Relaxed structures from a DFT study of these cases:
- a Ga dangling bond (backed by three N) with added H near the interface of Al2O3 on Al0.25Ga0.75N(0001)
- a Ga dangling bond (backed by three N) near the interface of Al2O3 on Al0.25Ga0.75N(0001)

They can include metastable forms and reference structures, such as a clean host or a free molecule. Learned potentials proposed many of the starting structures, and made any amorphous part.

A periodic cell (Al71Ga56H4N75O79, charge +2), relaxed in HSE06:
285
Lattice="11.4785 0 0 -0.4415 11.47 0 -0.3357 -0.4538 23.5157" pbc="T T T"
N 3.489 0.897 0.008
N 5.577 3.186 0.043
N 2.532 4.002 0.109
N 10.953 4.796 0.126
N 7.846 5.5 0.08
N 0.796 10.101 0.065
N 0.353 1.689 0.211
N 8.726 2.405 0.172
N 4.709 6.297 0.213
N 6.917 8.6 0.194
N 6.534 0.172 0.328
N 1.734 7.089 0.282
N 10.04 7.852 0.332
N 3.943 9.339 0.253
N 9.11 10.929 0.335
Al 5.172 1.463 0.728
Ga 2.179 2.186 0.721
Ga 7.353 3.727 0.698
Ga 10.477 3.011 0.765
Ga 4.316 4.472 0.767
Ga 1.226 5.261 0.802
Ga 9.575 6.008 0.812
Ga 6.538 6.77 0.783
Al 3.484 7.583 0.848
Ga 2.561 10.633 0.754
Ga 10.951 11.346 0.813
Al 8.281 0.724 0.893
Ga 0.355 8.361 0.852
Ga 8.664 9.1 0.902
Al 5.661 9.844 0.864
N 5.168 1.401 2.678
N 2.15 2.178 2.7
N 10.511 2.977 2.721
N 7.395 3.732 2.7
N 4.312 4.497 2.727
N 6.52 6.806 2.741
N 3.396 7.569 2.736
N 2.547 10.678 2.719
N 8.238 0.691 2.777
N 1.239 5.309 2.757
N 9.61 6.022 2.769
N 0.391 8.316 2.795
N 8.722 9.1 2.824
N 5.656 9.901 2.756
N 10.942 11.378 2.76
Al 6.498 0.191 3.341
Al 3.437 0.939 3.329
Ga 0.364 1.705 3.35
Ga 5.633 3.202 3.315
Ga 2.546 3.983 3.338
Ga 4.749 6.292 3.345
Ga 3.861 9.375 3.339
Ga 8.732 2.483 3.359
Ga 10.95 4.757 3.375
Ga 7.83 5.513 3.353
Al 1.68 7.053 3.369
Ga 10.068 7.815 3.376
Ga 6.949 8.585 3.399
Ga 0.807 10.123 3.391
Ga 9.159 10.897 3.396
N 6.523 0.189 5.26
N 3.401 0.905 5.254
N 0.314 1.729 5.316
N 8.78 2.481 5.34
N 5.641 3.224 5.281
N 2.543 3.985 5.296
N 10.928 4.717 5.341
N 7.81 5.554 5.313
N 4.793 6.324 5.308
N 1.664 7.045 5.273
N 10.035 7.847 5.334
N 3.836 9.395 5.297
N 0.825 10.135 5.343
N 6.987 8.57 5.359
N 9.168 10.851 5.369
Ga -0.081 -0.071 5.946
Ga 8.285 0.689 5.925
Ga 5.165 1.444 5.882
Ga 2.098 2.203 5.932
Al 10.512 2.971 5.933
Ga 7.407 3.75 5.903
Ga 4.316 4.519 5.878
Ga 1.225 5.264 5.936
Ga 9.605 6.036 5.907
Al 6.527 6.813 5.899
Ga 3.428 7.589 5.904
Ga 0.348 8.335 5.925
Al 8.733 9.086 5.918
Ga 5.626 9.867 5.893
Al 2.55 10.639 5.915
N 5.148 1.461 7.849
N 4.27 4.507 7.825
N 6.531 6.819 7.796
N 8.754 9.098 7.829
N 2.569 10.616 7.825
N -0.047 -0.042 7.922
N 2.059 2.239 7.92
N 10.51 2.922 7.857
N 7.432 3.721 7.871
N 1.257 5.239 7.92
N 9.62 6.022 7.856
N 3.436 7.63 7.865
N 0.35 8.327 7.884
N 5.58 9.875 7.856
N 8.285 0.716 7.967
Ga 6.445 0.184 8.44
Al 8.763 2.509 8.407
Ga 5.618 3.253 8.422
Ga 4.757 6.306 8.406
Ga 6.958 8.621 8.427
Ga 3.383 0.931 8.499
Al 0.34 1.702 8.53
Al 2.575 3.982 8.466
Ga 10.921 4.743 8.484
Ga 7.844 5.548 8.451
Ga 1.684 7.064 8.491
Ga 10.068 7.793 8.495
Al 3.851 9.38 8.46
Ga 0.819 10.098 8.528
Ga 9.236 10.857 8.45
N 8.785 2.506 10.348
N 4.774 6.284 10.334
N 5.599 3.279 10.367
N 2.656 3.991 10.381
N 7.819 5.554 10.41
N 10.064 7.773 10.45
N 6.941 8.713 10.366
N 3.86 9.427 10.364
N 6.457 0.217 10.48
Ga 8.276 0.702 10.54
N 3.368 0.897 10.477
N 0.308 1.692 10.491
N 10.882 4.721 10.46
N 1.699 7.046 10.469
N 0.847 10.057 10.504
N 9.217 10.895 10.483
Ga 7.379 3.756 10.889
Ga 1.245 5.22 10.871
Ga 5.104 1.538 11.02
Al 10.494 2.965 11.019
Al 4.378 4.572 10.988
Ga 6.503 6.877 10.952
Ga 3.498 7.604 10.961
Ga 8.742 9.091 11.001
Al 5.592 9.898 10.991
Ga 2.093 2.249 11.06
Ga 0.346 8.262 11.135
Al 2.554 10.607 11.103
Ga -0.03 -0.161 11.193
Ga 9.547 6.022 11.169
O 7.329 3.341 12.717
O 1.18 5.017 12.7
O 6.617 7.358 12.715
O 5.356 9.929 12.735
O 4.751 1.998 12.843
O 10.418 3.027 12.838
O 4.733 4.739 12.768
O 3.898 7.494 12.761
O 9.063 8.971 12.823
O 2.582 10.775 12.907
O 1.895 2.45 12.982
O 9.006 6.094 13.011
O 0.239 7.878 13.038
O -0.272 10.751 13.008
H 8.63 0.467 13.467
Al 5.692 3.35 13.633
Al 8.169 7.641 13.561
Al 8.782 2.975 13.677
Al 0.539 3.608 13.656
Al 5.342 8.293 13.695
Al 4.009 6.056 13.783
Al 0.856 6.383 13.781
Al 4.148 10.706 13.832
Al 3.33 2.136 13.985
Al 10.586 9.153 13.956
O 8.796 1.124 14.153
Al 1.155 11.124 14.191
O -0.35 5.346 14.571
O 2.432 6.162 14.638
O 6.974 8.574 14.75
O 5.47 0.396 14.828
Al 9.356 5.715 14.816
O 4.24 3.436 14.88
O 5.128 6.779 14.897
O 4.254 9.29 14.864
O 3.069 0.676 15.004
O 9.607 7.61 14.974
O 0.493 0.791 15.062
O 6.837 2.81 15.056
O 9.054 3.937 15.055
O 0.721 9.625 15.116
O 9.459 10.195 15.093
Al 10.278 0.404 15.185
O 0.873 3.365 15.378
Al 6.886 1.069 15.52
O 7.527 5.836 15.523
Al 7.995 9.561 15.845
Al 6.517 7.236 16.005
Al 7.522 4.135 16.199
Al -0.099 4.748 16.319
O 7.285 11.105 16.332
Al 4.389 0.738 16.404
Al 2.364 6.351 16.411
O 10.168 1.449 16.54
Al 0.54 1.954 16.52
Al 4.328 3.835 16.623
Al 4.025 9.01 16.556
O 2.51 8.099 16.709
O 9.753 5.694 16.783
O 0.739 6.169 16.83
Al 0.977 9.093 16.779
Al 9.646 7.475 16.921
O 7.984 8.187 16.964
O 6.06 1.303 17.088
O 3.757 2.264 17.202
O 5.937 4.368 17.213
O 5.313 7.935 17.217
O 3.261 5.11 17.28
O 10.783 8.794 17.299
O 3.916 10.633 17.296
O -0.191 3.412 17.531
O 8.496 3.72 17.67
Al 7.149 0.287 17.947
O 1.384 1.24 17.911
Al 9.615 2.396 17.916
O 1.546 9.786 18.364
O 8.508 1.094 18.592
Al 9.091 5.252 18.567
O 9.716 7.096 18.839
Al 3.391 2.273 18.947
Al 5.06 7.577 18.948
Al 10.264 9.213 18.987
Al 1.495 -0.084 19.07
Al 5.915 4.556 19.05
O 5.887 10.685 19.067
O 2.129 3.567 19.223
Al 2.917 5.227 19.248
O 8.654 10.017 19.186
Al 4.056 10.551 19.215
O -0.659 10.913 19.205
Al 0.286 3.352 19.323
O 4.652 5.904 19.278
O 1.673 6.556 19.346
O 3.726 8.714 19.252
O 3.375 0.523 19.438
O 10.55 2.055 19.433
O 10.658 4.839 19.468
Al 1.925 8.36 19.532
Al 9.832 0.396 19.571
O 4.862 3.191 19.555
O 7.539 5.127 19.576
Al -0.193 6.566 19.696
Al 7.094 9.597 19.734
O 6.482 8.008 19.811
O 0.097 8.411 19.952
O 1.573 -0.342 21.008
O 6.721 1.989 21.24
O 0.538 3.521 21.206
O 3.048 5.039 21.166
O 3.961 10.526 21.17
O 9.277 0.532 21.288
O 2.03 8.588 21.344
O 3.408 2.203 21.376
O 5.796 4.69 21.439
Al 3.165 0.37 21.547
Al 5.254 2.864 21.468
O 8.933 3.767 21.481
Al 7.592 5.053 21.529
O 10.79 6.274 21.451
O 7.223 9.678 21.498
O 8.008 6.848 21.613
O 4.809 7.558 21.596
O 10.007 9.2 21.617
Al 0.461 9.529 21.63
Al 2.234 3.556 21.74
Al 10.589 4.457 21.729
Al 8.332 2.042 21.796
Al 6.612 7.993 21.765
Al 4.463 5.813 21.865
Al 3.654 8.921 21.902
Al 9.619 7.461 22.021
Al 8.734 10.398 22.032
H 0.007 1.213 22.708
H 6.236 -0.3 22.819
H 1.369 6.662 22.779

A periodic cell (Al71Ga56H4N75O79, charge +1, net moment 1 μB), relaxed in HSE06:
285
Lattice="11.4785 0 0 -0.4415 11.47 0 -0.3357 -0.4538 23.5157" pbc="T T T"
N 3.49 0.895 0.006
N 5.577 3.186 0.038
N 2.532 4.001 0.108
N 10.955 4.797 0.119
N 7.847 5.501 0.074
N 0.798 10.099 0.06
N 0.355 1.688 0.205
N 8.727 2.404 0.164
N 4.71 6.297 0.209
N 6.918 8.599 0.187
N 3.945 9.338 0.249
N 6.534 0.17 0.32
N 1.735 7.088 0.281
N 10.042 7.85 0.326
N 9.112 10.927 0.327
Al 5.172 1.462 0.726
Ga 2.18 2.184 0.723
Ga 7.353 3.726 0.695
Ga 10.479 3.011 0.761
Ga 4.317 4.472 0.767
Ga 1.226 5.26 0.803
Ga 9.576 6.006 0.811
Ga 6.54 6.77 0.782
Al 3.486 7.582 0.848
Ga 2.563 10.632 0.755
Ga 10.953 11.345 0.809
Al 8.282 0.723 0.887
Ga 0.356 8.36 0.852
Ga 8.665 9.098 0.898
Al 5.662 9.843 0.861
N 5.168 1.401 2.671
N 2.151 2.175 2.699
N 10.513 2.976 2.712
N 7.395 3.731 2.691
N 4.313 4.495 2.725
N 6.521 6.805 2.737
N 3.397 7.568 2.734
N 5.657 9.897 2.748
N 2.548 10.676 2.717
N 8.239 0.688 2.764
N 1.239 5.308 2.756
N 9.611 6.019 2.766
N 0.391 8.314 2.793
N 8.722 9.096 2.816
N 10.945 11.377 2.752
Al 6.499 0.189 3.337
Al 3.44 0.937 3.333
Ga 5.635 3.199 3.319
Ga 2.547 3.981 3.342
Ga 4.75 6.29 3.348
Ga 3.865 9.374 3.344
Ga 0.363 1.703 3.353
Ga 8.733 2.481 3.354
Ga 10.949 4.753 3.379
Ga 7.83 5.509 3.356
Al 1.68 7.051 3.371
Ga 10.067 7.813 3.379
Ga 6.95 8.585 3.403
Ga 0.807 10.122 3.394
Ga 9.161 10.895 3.392
N 6.521 0.185 5.242
N 3.405 0.903 5.254
N 0.312 1.727 5.315
N 8.782 2.481 5.318
N 5.644 3.219 5.281
N 2.544 3.981 5.296
N 10.928 4.712 5.341
N 7.81 5.549 5.312
N 4.794 6.32 5.307
N 1.665 7.042 5.272
N 10.035 7.845 5.332
N 3.839 9.394 5.298
N 0.825 10.134 5.342
N 9.171 10.845 5.349
N 6.987 8.569 5.357
Ga 8.285 0.686 5.921
Ga 5.175 1.434 5.896
Ga 2.097 2.198 5.938
Al 10.504 2.963 5.943
Ga 7.414 3.739 5.913
Ga 4.319 4.513 5.883
Ga 1.224 5.26 5.941
Ga 9.605 6.033 5.912
Al 6.529 6.811 5.903
Ga 3.43 7.588 5.908
Ga 0.348 8.334 5.929
Al 8.734 9.091 5.926
Ga 5.631 9.874 5.908
Al 2.551 10.637 5.919
Ga 11.389 -0.076 5.957
N 4.271 4.502 7.827
N 6.533 6.813 7.795
N 8.755 9.106 7.829
N 2.568 10.613 7.824
N -0.057 -0.045 7.922
N 8.287 0.712 7.892
N 5.163 1.45 7.855
N 2.06 2.233 7.92
N 10.499 2.911 7.862
N 7.439 3.706 7.875
N 1.254 5.233 7.921
N 9.621 6.02 7.856
N 3.437 7.629 7.866
N 0.35 8.323 7.883
N 5.588 9.884 7.863
Ga 5.623 3.243 8.428
Ga 4.759 6.303 8.407
Ga 6.962 8.623 8.429
Ga 6.503 0.197 8.493
Ga 3.396 0.927 8.501
Al 0.334 1.695 8.534
Al 8.75 2.457 8.452
Al 2.574 3.977 8.468
Ga 10.912 4.729 8.489
Ga 7.845 5.534 8.453
Ga 1.683 7.061 8.493
Ga 10.061 7.798 8.495
Al 3.859 9.385 8.461
Ga 0.811 10.101 8.528
Ga 9.197 10.891 8.49
N 4.771 6.281 10.333
N 8.775 2.481 10.358
N 5.598 3.277 10.371
N 2.653 3.987 10.381
N 7.818 5.549 10.406
N 10.066 7.763 10.448
N 6.941 8.704 10.368
N 3.859 9.422 10.364
N 6.466 0.213 10.479
N 3.369 0.896 10.478
N 0.307 1.688 10.493
N 10.881 4.711 10.464
N 1.699 7.039 10.47
N 0.852 10.051 10.502
N 9.22 10.886 10.46
Ga 7.392 3.738 10.884
Ga 1.239 5.212 10.872
Ga 6.506 6.873 10.945
Ga 8.287 0.688 11.035
Ga 5.12 1.522 11.017
Al 10.473 2.949 11.019
Al 4.377 4.567 10.984
Ga 3.499 7.603 10.958
Ga 8.749 9.101 10.991
Al 5.598 9.906 10.982
Ga 2.09 2.24 11.053
Ga 0.345 8.259 11.128
Al 2.556 10.606 11.099
Ga -0.048 -0.176 11.178
Ga 9.544 6.015 11.163
O 7.324 3.408 12.731
O 1.172 5.012 12.706
O 6.611 7.341 12.715
O 5.348 9.906 12.727
O 4.754 2.013 12.842
O 10.417 3.028 12.849
O 4.714 4.747 12.764
O 3.885 7.489 12.763
O 9.072 8.953 12.816
O 2.589 10.783 12.907
O 1.896 2.445 12.981
O 9.009 6.092 13.014
O 0.242 7.88 13.038
O -0.26 10.74 12.999
H 8.554 0.681 13.374
Al 8.165 7.636 13.548
Al 5.689 3.374 13.626
Al 0.541 3.59 13.649
Al 8.774 2.993 13.681
Al 5.337 8.284 13.684
Al 3.995 6.053 13.786
Al 0.849 6.383 13.777
Al 4.16 10.7 13.82
Al 10.585 9.165 13.935
Al 3.337 2.142 13.976
O 8.723 1.167 14.243
Al 1.155 11.133 14.183
O -0.354 5.368 14.59
O 2.419 6.166 14.646
O 6.972 8.564 14.743
O 5.486 0.393 14.811
Al 9.35 5.721 14.817
O 4.218 3.459 14.875
O 5.119 6.774 14.899
O 4.253 9.288 14.861
O 3.072 0.691 15.005
O 0.474 0.797 15.045
O 9.597 7.61 14.982
O 6.8 2.845 15.059
O 9.052 3.947 15.067
O 0.736 9.637 15.119
O 9.47 10.194 15.087
Al 10.248 0.414 15.168
O 0.858 3.365 15.377
Al 6.934 1.071 15.462
O 7.524 5.841 15.533
Al 8.003 9.554 15.824
Al 6.512 7.238 15.999
Al 7.513 4.136 16.198
Al -0.107 4.746 16.319
O 7.288 11.083 16.326
Al 4.424 0.744 16.379
Al 2.357 6.347 16.418
Al 0.531 1.947 16.513
O 10.177 1.427 16.558
Al 4.334 3.838 16.616
Al 4.022 9.012 16.551
O 2.506 8.097 16.716
O 9.749 5.7 16.8
Al 0.98 9.104 16.776
O 0.743 6.144 16.868
Al 9.64 7.481 16.916
O 6.091 1.309 17.047
O 7.982 8.194 16.966
O 3.779 2.262 17.195
O 5.934 4.379 17.222
O 5.309 7.937 17.215
O 3.267 5.111 17.285
O 10.791 8.789 17.299
O 3.925 10.64 17.288
O -0.202 3.408 17.53
O 8.491 3.717 17.673
Al 7.155 0.282 17.916
O 1.392 1.25 17.912
Al 9.61 2.392 17.914
O 1.553 9.793 18.362
O 8.504 1.087 18.59
Al 9.09 5.252 18.563
O 9.718 7.109 18.849
Al 3.384 2.271 18.928
Al 5.06 7.58 18.943
Al 10.264 9.206 18.986
Al 1.496 -0.081 19.067
Al 5.913 4.558 19.053
O 5.89 10.694 19.056
O 2.127 3.568 19.217
Al 2.919 5.225 19.245
O 8.66 10.016 19.195
Al 4.06 10.558 19.204
O -0.656 10.912 19.197
Al 0.283 3.35 19.317
O 4.653 5.909 19.285
O 3.73 8.721 19.25
O 3.376 0.527 19.438
O 10.547 2.054 19.435
O 1.681 6.56 19.355
O 10.657 4.84 19.47
Al 1.931 8.365 19.528
Al 9.831 0.391 19.564
O 4.853 3.193 19.555
O 7.539 5.13 19.577
Al -0.187 6.568 19.69
Al 7.093 9.604 19.727
O 6.482 8.014 19.807
O 0.106 8.416 19.951
O 1.574 -0.34 21.005
O 6.721 1.996 21.235
O 0.54 3.519 21.202
O 3.049 5.036 21.165
O 3.966 10.53 21.167
O 9.277 0.531 21.283
O 2.036 8.593 21.342
O 3.408 2.203 21.382
O 5.797 4.691 21.435
O 10.796 6.277 21.448
Al 3.167 0.371 21.544
Al 5.251 2.864 21.465
O 8.935 3.768 21.477
Al 7.593 5.053 21.527
O 7.22 9.681 21.493
O 8.01 6.85 21.608
O 4.81 7.559 21.593
O 10.009 9.199 21.613
Al 0.465 9.529 21.626
Al 2.235 3.554 21.74
Al 10.592 4.459 21.722
Al 8.333 2.043 21.789
Al 6.614 7.995 21.76
Al 4.464 5.815 21.86
Al 3.659 8.925 21.9
Al 9.622 7.46 22.016
Al 8.735 10.397 22.024
H 0.012 1.212 22.701
H 6.233 -0.302 22.812
H 1.37 6.661 22.778
